Relaxed surfaces of Cs4K3Mg6F19 (I4/mmm)

Miller indices refer to the conventional cell with roughly a = 4.1 Å, c = 55.2 Å. A slab's termination, or an adsorbate's site, needn't be the most stable one. Unless it was free, the lattice is the bulk crystal's, which may come from another functional.

A (001) slab (4 Cs, 19 F, 3 K and 6 Mg atoms), relaxed in r2SCAN+rVV10:
32
Lattice="4.07 0 0 0 4.07 0 0 0 41.0697" pbc="T T F"
Cs 0 0 8.182
F 2.035 2.035 8.462
F 2.035 0 10.447
F 0 2.035 10.447
Mg 2.035 2.035 10.435
K 0 0 12.379
F 2.035 2.035 12.393
F 2.035 0 14.304
F 0 2.035 14.304
Mg 2.035 2.035 14.357
Cs 0 0 16.462
F 2.035 2.035 16.463
F 2.035 0 18.621
F 0 2.035 18.621
Mg 2.035 2.035 18.571
K 0 0 20.535
F 2.035 2.035 20.535
F 2.035 0 22.449
F 0 2.035 22.449
Mg 2.035 2.035 22.498
Cs 0 0 24.607
F 2.035 2.035 24.607
Mg 2.035 2.035 26.713
F 2.035 0 26.766
F 0 2.035 26.766
K 0 0 28.691
F 2.035 2.035 28.676
F 2.035 0 30.623
F 0 2.035 30.623
Mg 2.035 2.035 30.634
F 2.035 2.035 32.607
Cs 0 0 32.887

A (103) slab (12 Cs, 57 F, 9 K and 18 Mg atoms), relaxed in r2SCAN+rVV10 with the first 56 atoms held:
96
Lattice="4.07 0 0 -2.035 28.2404 0 0 0 31.5937" pbc="T T F"
F 0 24.612 12.432
Mg 2.035 24.563 12.421
K 2.035 6.644 12.622
F 2.035 16.193 12.652
F 2.035 26.481 12.846
F 0 8.528 13.039
K 0 18.077 13.069
F 2.035 0.109 13.259
Mg 0 0.158 13.27
Cs 2.035 10.733 13.527
F 2.035 19.958 13.486
F 0 2.216 13.726
Cs 0 22.064 13.952
Mg 0 4.272 14.181
F 2.035 4.324 14.193
F 2.035 13.81 14.209
F 2.035 24.172 14.419
F 0 6.188 14.605
Mg 2.035 15.743 14.637
F 0 15.753 14.639
K 0 26.041 14.832
Mg 0 8.099 15.028
F 2.035 8.088 15.026
F 2.035 17.653 15.06
F 2.035 27.91 15.246
F 0 10.031 15.456
F 0 19.518 15.472
Mg 2.035 19.569 15.484
Cs 2.035 1.777 15.713
F 2.035 21.626 15.939
Cs 0 13.108 16.138
F 0 3.884 16.179
F 0 23.732 16.405
Mg 2.035 23.683 16.395
K 2.035 5.764 16.596
F 2.035 15.313 16.626
F 2.035 25.601 16.819
F 0 7.648 17.013
K 0 17.197 17.043
F 0 27.47 17.233
Mg 2.035 27.518 17.244
Cs 2.035 9.853 17.501
F 2.035 19.078 17.459
F 0 1.336 17.7
Cs 0 21.184 17.926
Mg 0 3.392 18.155
F 2.035 3.444 18.166
F 2.035 12.931 18.183
F 2.035 23.292 18.392
F 0 5.308 18.579
F 0 14.873 18.613
Mg 2.035 14.863 18.61
K 0 25.161 18.806
Mg 0 7.219 19.002
F 2.035 7.208 19
F 2.035 16.773 19.033
Cs 0 15.275 8.171
F 2.035 17.167 8.741
K 0 19.071 9.333
F 2.035 20.793 9.576
Cs 0 23.071 9.763
F 2.035 14.757 10.103
F 2.035 25.034 10.498
F 0 16.649 10.672
Mg 2.035 16.669 10.704
F 2.035 18.551 11.147
K 0 26.92 11.066
F 0 0.514 11.326
F 0 20.456 11.501
Mg 2.035 20.522 11.545
Cs 2.035 2.708 11.596
F 2.035 22.533 11.862
F 0 4.77 12.235
Cs 0 14.055 12.208
F 2.035 26.974 19.167
F 0 9.116 19.405
Mg 2.035 18.732 19.398
F 0 18.681 19.483
Cs 2.035 0.848 19.727
F 2.035 20.701 19.983
F 0 2.899 20.098
Mg 2.035 22.77 20.295
F 0 22.733 20.387
K 2.035 4.844 20.583
F 2.035 24.659 20.818
F 0 6.622 20.908
Mg 2.035 26.629 21.125
F 0 26.543 21.196
F 0 0.298 21.746
Cs 2.035 8.917 21.769
Mg 0 2.369 22.024
F 2.035 2.302 22.148
F 0 4.205 22.549
F 2.035 6.063 22.846
Mg 0 6.154 22.822
F 0 7.914 23.45

A (103) slab (12 Cs, 57 F, 9 K and 18 Mg atoms), relaxed in r2SCAN+rVV10 with the first 47 atoms held:
96
Lattice="4.07 0 0 -2.035 28.2404 0 0 0 30.6883" pbc="T T F"
Cs 2.035 10.733 12.622
F 2.035 19.958 12.58
F 0 2.216 12.82
Cs 0 22.064 13.047
Mg 0 4.272 13.276
F 2.035 4.324 13.287
F 2.035 13.81 13.303
F 2.035 24.172 13.513
F 0 6.188 13.7
Mg 2.035 15.743 13.731
F 0 15.753 13.733
K 0 26.041 13.927
Mg 0 8.099 14.123
F 2.035 8.088 14.121
F 2.035 17.653 14.154
F 2.035 27.91 14.341
F 0 10.031 14.551
F 0 19.518 14.567
Mg 2.035 19.569 14.578
Cs 2.035 1.777 14.807
F 2.035 21.626 15.034
Cs 0 13.108 15.232
F 0 3.884 15.274
F 0 23.732 15.5
Mg 2.035 23.683 15.489
K 2.035 5.764 15.69
F 2.035 15.313 15.72
F 2.035 25.601 15.914
F 0 7.648 16.107
K 0 17.197 16.138
F 0 27.47 16.328
Mg 2.035 27.518 16.339
Cs 2.035 9.853 16.596
F 2.035 19.078 16.554
F 0 1.336 16.794
Cs 0 21.184 17.02
Mg 0 3.392 17.249
F 2.035 3.444 17.261
F 2.035 12.931 17.277
F 2.035 23.292 17.487
F 0 5.308 17.674
F 0 14.873 17.707
Mg 2.035 14.863 17.705
K 0 25.161 17.901
Mg 0 7.219 18.097
F 2.035 7.208 18.094
F 2.035 16.773 18.128
K 0 19.206 8.437
F 2.035 20.85 8.647
Cs 0 23.148 8.847
F 2.035 14.931 9.276
F 2.035 25.072 9.616
F 0 16.867 9.723
Mg 2.035 16.661 9.95
F 2.035 18.594 10.034
K 0 26.947 10.189
F 0 0.515 10.453
F 0 20.467 10.6
Mg 2.035 20.547 10.634
Cs 2.035 2.72 10.652
F 2.035 22.537 10.948
Cs 0 14.044 11.126
F 0 4.753 11.361
F 0 24.559 11.491
Mg 2.035 24.575 11.535
F 2.035 16.264 11.799
K 2.035 6.6 11.918
F 2.035 26.476 11.997
F 0 8.588 12.171
K 0 18.108 12.339
Mg 0 0.201 12.411
F 2.035 0.151 12.357
F 2.035 26.988 18.263
F 0 9.144 18.548
Mg 2.035 18.681 18.503
F 0 18.718 18.563
Cs 2.035 0.838 18.818
F 2.035 20.726 19.076
F 0 2.907 19.193
Mg 2.035 22.752 19.388
F 0 22.761 19.481
Cs 0 12.592 19.579
F 2.035 14.307 19.579
K 2.035 4.803 19.675
F 2.035 24.667 19.907
F 0 6.628 20.009
Mg 2.035 26.616 20.22
F 0 26.559 20.296
F 0 0.302 20.842
Cs 2.035 8.839 20.905
Mg 0 2.345 21.115
F 2.035 2.31 21.236
F 0 4.188 21.646
Mg 0 6.116 21.921
F 2.035 6.051 21.935
F 0 7.877 22.564

A (101) slab (12 Cs, 57 F, 9 K and 18 Mg atoms), relaxed in r2SCAN+rVV10 with the first 34 atoms held:
96
Lattice="4.07 0 0 -2.035 27.6476 0 0 0 28.3249" pbc="T T F"
F 0 11.744 12.017
Cs 0 14.887 12.249
F 2.035 17.139 12.415
K 0 19.064 12.557
F 2.035 20.985 12.699
Cs 0 23.137 12.858
F 2.035 25.289 13.017
K 0 27.198 13.158
F 0 1.46 13.299
Cs 2.035 3.612 13.457
F 0 5.764 13.616
K 2.035 7.685 13.758
F 0 9.61 13.9
Cs 2.035 11.862 14.066
F 2.035 15.005 14.298
F 0 16.99 14.445
Mg 2.035 16.979 14.444
F 2.035 18.93 14.588
F 0 20.835 14.728
Mg 2.035 20.888 14.732
F 2.035 22.988 14.887
F 0 25.139 15.046
Mg 2.035 25.09 15.043
F 2.035 27.048 15.187
F 2.035 1.31 15.328
Mg 0 1.36 15.332
F 0 3.461 15.487
Mg 0 5.562 15.642
F 2.035 5.615 15.646
F 0 7.519 15.786
Mg 0 9.47 15.93
F 2.035 9.46 15.929
F 0 11.444 16.076
Cs 0 14.587 16.308
Cs 0 15.647 8.044
F 2.035 17.551 8.397
Cs 0 23.516 8.568
K 0 19.502 8.732
F 2.035 21.254 8.71
F 2.035 25.61 9.026
Cs 2.035 3.905 9.163
F 0 1.717 9.303
K 0 27.498 9.321
F 0 6.084 9.62
K 2.035 7.881 9.926
F 0 9.911 9.906
Cs 2.035 11.915 10.013
F 2.035 15.304 10.012
F 0 17.279 10.361
Mg 2.035 17.305 10.428
F 2.035 19.245 10.576
F 0 21.196 10.662
Mg 2.035 21.254 10.701
F 2.035 23.299 10.718
F 0 25.385 10.961
Mg 2.035 25.377 10.995
F 2.035 27.344 11.18
Mg 0 1.684 11.287
F 2.035 1.658 11.253
F 0 3.761 11.313
Mg 0 5.806 11.596
F 2.035 5.848 11.555
F 0 7.797 11.749
Mg 0 9.741 11.945
F 2.035 9.749 11.853
F 2.035 16.944 16.393
K 0 18.813 16.695
F 2.035 20.745 16.725
Cs 0 22.855 16.974
F 2.035 24.991 17.049
F 0 1.121 17.325
K 0 26.89 17.303
Cs 2.035 3.267 17.564
F 0 5.361 17.628
K 2.035 7.345 17.849
F 0 9.192 17.897
F 2.035 14.888 18.318
F 0 16.841 18.399
Mg 2.035 16.782 18.355
F 2.035 18.742 18.647
Cs 2.035 11.724 18.7
Mg 2.035 20.687 18.721
F 0 20.67 18.834
Mg 2.035 24.766 19.027
F 2.035 22.72 19.055
F 0 24.786 19.136
Mg 0 1.058 19.314
F 2.035 26.721 19.272
F 2.035 0.994 19.411
F 0 3.041 19.645
Mg 0 5.109 19.614
F 2.035 5.078 19.74
F 0 7.007 19.848
F 2.035 8.895 19.882
Mg 0 8.965 19.854
F 0 10.769 20.335

A (101) slab (12 Cs, 57 F, 9 K and 18 Mg atoms), relaxed in r2SCAN+rVV10 with the first 35 atoms held:
96
Lattice="4.07 0 0 -2.035 27.6476 0 0 0 28.4148" pbc="T T F"
F 2.035 17.139 12.107
K 0 19.064 12.249
F 2.035 20.985 12.391
Cs 0 23.137 12.55
F 2.035 25.289 12.708
K 0 27.198 12.849
F 0 1.46 12.99
Cs 2.035 3.612 13.149
F 0 5.764 13.308
K 2.035 7.685 13.45
F 0 9.61 13.592
Cs 2.035 11.862 13.758
F 2.035 15.005 13.99
F 0 16.99 14.136
Mg 2.035 16.979 14.136
F 2.035 18.93 14.28
F 0 20.835 14.42
Mg 2.035 20.888 14.424
F 2.035 22.988 14.579
F 0 25.139 14.738
Mg 2.035 25.09 14.734
F 2.035 27.048 14.879
F 2.035 1.31 15.02
Mg 0 1.36 15.023
F 0 3.461 15.178
Mg 0 5.562 15.334
F 2.035 5.615 15.337
F 0 7.519 15.478
Mg 0 9.47 15.622
F 2.035 9.46 15.621
F 0 11.444 15.768
Cs 0 14.587 16
F 2.035 16.84 16.166
K 0 18.764 16.308
F 2.035 20.685 16.45
Cs 0 23.557 8.256
K 0 19.569 8.415
F 2.035 21.232 8.386
F 2.035 25.593 8.722
Cs 2.035 3.936 8.856
F 0 1.709 8.998
K 0 27.529 9.013
F 0 6.074 9.318
Cs 2.035 11.962 9.53
K 2.035 7.919 9.608
F 0 9.847 9.565
F 2.035 15.354 9.779
F 0 17.379 9.901
F 2.035 19.16 10.081
Mg 2.035 17.18 10.219
F 0 21.15 10.359
Mg 2.035 21.239 10.391
F 2.035 23.267 10.396
F 0 25.371 10.647
Mg 2.035 25.386 10.693
F 2.035 1.652 10.95
F 2.035 27.342 10.87
Mg 0 1.695 10.98
F 0 3.759 11.01
Mg 0 5.827 11.286
F 2.035 5.851 11.253
F 0 7.806 11.457
F 0 11.78 11.547
Mg 0 9.772 11.589
F 2.035 9.777 11.551
Cs 0 14.8 11.951
Cs 0 22.82 16.697
F 2.035 24.99 16.735
F 0 1.137 17.019
K 0 26.882 17.003
Cs 2.035 3.278 17.258
F 0 5.39 17.328
K 2.035 7.344 17.554
F 0 9.215 17.595
F 0 16.665 18.049
Cs 2.035 11.591 18.112
F 2.035 14.653 18.053
Mg 2.035 16.733 18.261
F 2.035 18.728 18.253
Mg 2.035 20.628 18.441
F 0 20.673 18.564
Mg 2.035 24.76 18.717
F 2.035 22.731 18.75
F 0 24.804 18.822
Mg 0 1.068 19.006
F 2.035 26.732 18.959
F 2.035 1.019 19.112
F 0 3.073 19.341
Mg 0 5.143 19.306
F 2.035 5.129 19.431
F 0 7.059 19.551
Mg 0 9.028 19.558
F 2.035 8.959 19.601
F 0 10.881 19.963
F 2.035 16.433 20.148
Cs 0 14.635 20.339
